Relaxed point defects in Ti8CN2 (C2/m)

Each is one defect in a periodic cell, named by the atoms that it adds and removes. Nearby atoms may have rearranged, and its site needn't be the most stable one. Unless it was free, the lattice is the bulk crystal's, which may come from another functional.

Mn in place of one Ti atom (C6MnN12Ti47, net moment 2 μB), relaxed in r2SCAN:
66
Lattice="9.4513 0 0.0107 -4.6072 -3.5154 -9.0365 0.1185 7.0308 -9.0312" pbc="T T T"
Ti -0.774 3.533 -16.945
N 1.273 3.514 -16.92
Ti 3.28 3.504 -16.854
Ti -2.892 3.585 -14.792
N -0.868 3.528 -14.693
Ti 1.209 3.514 -14.659
Ti -0.829 1.483 -14.634
Ti 3.905 2.039 -14.625
C 4.907 3.512 -13.556
C 0.177 0.004 -13.546
Ti 5.909 2.049 -12.464
Ti 5.888 4.986 -12.46
N -3.517 0 -12.42
Ti -1.505 -0.01 -12.361
Ti 3.87 0.006 -12.417
Ti 1.162 1.474 -12.449
Ti -0.86 3.532 -12.423
N 1.209 3.521 -12.403
Ti 3.223 3.516 -12.357
Ti 1.174 5.569 -12.448
Ti 1.812 0.018 -10.205
N 3.826 0.003 -10.153
Ti 5.89 -0.025 -10.16
N -0.907 3.537 -10.161
Ti 6.537 3.554 -10.212
Ti 3.854 -2.041 -10.114
Ti -0.829 -1.463 -10.141
Ti -0.89 1.48 -10.103
Ti 3.866 2.049 -10.117
Ti 1.159 3.523 -10.148
Ti 3.853 4.991 -10.099
Ti -0.838 5.586 -10.099
C 4.873 -3.463 -8.984
C 0.119 0.013 -9.026
C 4.858 3.502 -9.018
Mn 5.791 -2.035 -7.953
Ti 1.119 -1.467 -7.941
Ti -1.583 -0.125 -7.858
N 5.86 -0.051 -7.896
Ti 3.81 -0.012 -7.904
Ti 1.101 1.474 -7.925
Ti 5.868 2.018 -7.946
Ti -0.917 3.54 -7.902
N 1.154 3.525 -7.891
Ti 5.831 4.981 -7.925
Ti 1.115 5.574 -7.938
Ti 3.165 3.503 -7.838
Ti 1.757 0.005 -5.697
N 3.77 -0.002 -5.657
Ti 6.468 3.529 -5.693
Ti 3.787 -2.049 -5.602
Ti -0.909 -1.463 -5.596
Ti 5.833 -0.025 -5.635
Ti -0.941 1.462 -5.623
Ti 3.806 2.046 -5.6
Ti 1.099 3.516 -5.64
N 8.481 3.508 -5.637
C 0.068 0.013 -4.515
Ti 3.751 -0.004 -3.385
N 5.818 -0.002 -3.376
Ti 1.053 1.47 -3.412
Ti 5.789 2.046 -3.423
Ti 7.828 -0.017 -3.318
Ti 1.697 0.04 -1.173
N 3.706 0.011 -1.123
Ti 5.777 -0.013 -1.119

Mn in place of one C atom (C5MnN12Ti48, net moment 0.6 μB), relaxed in r2SCAN:
66
Lattice="9.4513 0 0.0107 -4.6072 -3.5154 -9.0365 0.1185 7.0308 -9.0312" pbc="T T T"
Ti -0.829 3.425 -16.958
N 1.151 3.49 -16.958
Ti 3.069 3.103 -16.93
Ti -2.891 3.523 -14.804
Ti 3.954 2.038 -14.677
N -0.88 3.513 -14.694
Ti 1.173 3.484 -14.658
Ti -0.843 1.453 -14.644
C 4.907 3.542 -13.571
Ti 1.166 1.46 -12.46
Ti 5.899 2.049 -12.487
Ti 5.894 4.986 -12.475
N -3.507 -0.007 -12.426
Ti -1.501 -0.005 -12.375
Ti 3.877 -0.002 -12.42
Ti -0.872 3.508 -12.441
N 1.201 3.506 -12.44
Ti 3.213 3.49 -12.409
Ti 1.17 5.553 -12.426
Ti 1.831 -0.024 -10.232
N 3.854 -0.03 -10.164
Ti 5.917 0.066 -10.198
Ti -0.825 1.473 -10.161
Ti 3.84 2.025 -10.155
N -0.907 3.516 -10.197
Ti 1.171 3.492 -10.196
Ti 6.53 3.535 -10.22
Ti 3.805 4.97 -10.17
Ti -0.84 5.535 -10.152
Ti 3.835 -2.052 -10.089
Ti -0.887 -1.471 -10.109
C 4.795 3.506 -9.091
C 0.162 -0.018 -9.047
Ti -3.101 -1.758 -8
Ti 1.138 -1.512 -7.952
Ti 1.158 1.438 -7.959
Ti 1.134 5.466 -7.988
Mn 4.716 -2.921 -7.898
Ti 3.878 -0.047 -7.913
N 5.934 0.171 -7.898
Ti 5.802 2.122 -7.937
Ti -0.924 3.469 -7.925
N 1.133 3.458 -7.909
Ti 3.141 3.475 -7.864
Ti 5.702 4.928 -7.94
Ti -1.477 0.247 -7.838
Ti 3.774 -2.071 -5.677
Ti 1.757 0.005 -5.695
N 3.783 -0.024 -5.669
Ti 6.485 3.546 -5.701
Ti -0.926 -1.462 -5.635
Ti 5.86 0.03 -5.61
Ti -0.904 1.487 -5.556
Ti 3.807 2.036 -5.608
Ti 1.121 3.499 -5.636
N 8.503 3.522 -5.638
C 0.074 -0.019 -4.506
C 4.792 3.512 -4.522
Ti 3.734 -0.013 -3.398
N 5.81 -0.003 -3.38
Ti 1.055 1.452 -3.385
Ti 5.778 2.042 -3.427
Ti 7.831 -0.017 -3.307
N 3.662 -0.01 -1.161
Ti 5.711 -0.042 -1.174
Ti 1.663 -0.004 -1.143

Mn in place of one N atom (C6MnN11Ti48), relaxed in r2SCAN:
66
Lattice="9.4513 0 0.0107 -4.6072 -3.5154 -9.0365 0.1185 7.0308 -9.0312" pbc="T T T"
Ti -0.821 3.515 -17.191
N 1.304 3.519 -16.99
Ti 3.313 3.516 -16.874
Ti -2.961 3.518 -14.775
Mn -0.732 3.519 -14.761
Ti -0.882 1.326 -14.635
Ti 3.941 2.048 -14.604
Ti 1.51 3.515 -14.625
C 4.925 3.517 -13.493
Ti 1.132 1.489 -12.473
Ti 1.124 5.533 -12.5
N -3.524 -0.001 -12.401
Ti 3.87 0.003 -12.4
Ti 5.936 2.035 -12.432
Ti 5.949 4.999 -12.444
Ti -1.515 -0.065 -12.349
Ti -0.87 3.518 -12.285
N 1.233 3.511 -12.32
Ti 3.235 3.516 -12.326
Ti 1.797 0.004 -10.202
N 3.807 0.003 -10.151
Ti 5.878 0.02 -10.152
Ti 6.521 3.532 -10.177
Ti 3.861 -2.035 -10.098
Ti -0.889 -1.463 -10.135
Ti -0.882 1.469 -10.124
Ti 3.864 2.041 -10.115
N -0.918 3.521 -10.104
Ti 1.154 3.503 -10.142
Ti 3.857 4.975 -10.129
Ti -0.864 5.571 -10.111
C 0.108 -0.014 -9.037
C 4.834 3.532 -9.018
Ti -3.565 -2.022 -7.988
Ti 1.16 5.545 -7.974
Ti 1.042 -1.498 -7.9
Ti 3.809 0.001 -7.899
N 5.859 0.02 -7.896
Ti -1.589 0.106 -7.871
Ti 1.078 1.45 -7.931
Ti 5.804 2.065 -7.919
Ti 3.136 3.41 -7.862
Ti -0.916 3.523 -7.895
N 1.134 3.497 -7.893
Ti 5.761 5.02 -7.881
Ti 1.751 0.04 -5.696
Ti 6.475 3.485 -5.684
Ti 3.825 -2.045 -5.578
Ti -0.999 -1.317 -5.615
N 3.759 -0.01 -5.642
Ti 5.833 0.031 -5.63
Ti -0.945 1.495 -5.598
Ti 3.788 2.027 -5.593
Ti 1.101 3.488 -5.631
N 8.481 3.532 -5.63
C 0.068 0.035 -4.498
C 4.795 3.487 -4.484
Ti 3.771 -0.001 -3.393
N 5.825 0.01 -3.374
Ti 1.041 1.477 -3.415
Ti 5.784 2.054 -3.401
Ti 7.833 0.073 -3.295
Ti 1.677 -0.015 -1.238
N 3.701 -0.003 -1.233
Ti 5.779 -0.001 -1.142
C 0.034 0.003 -0.002
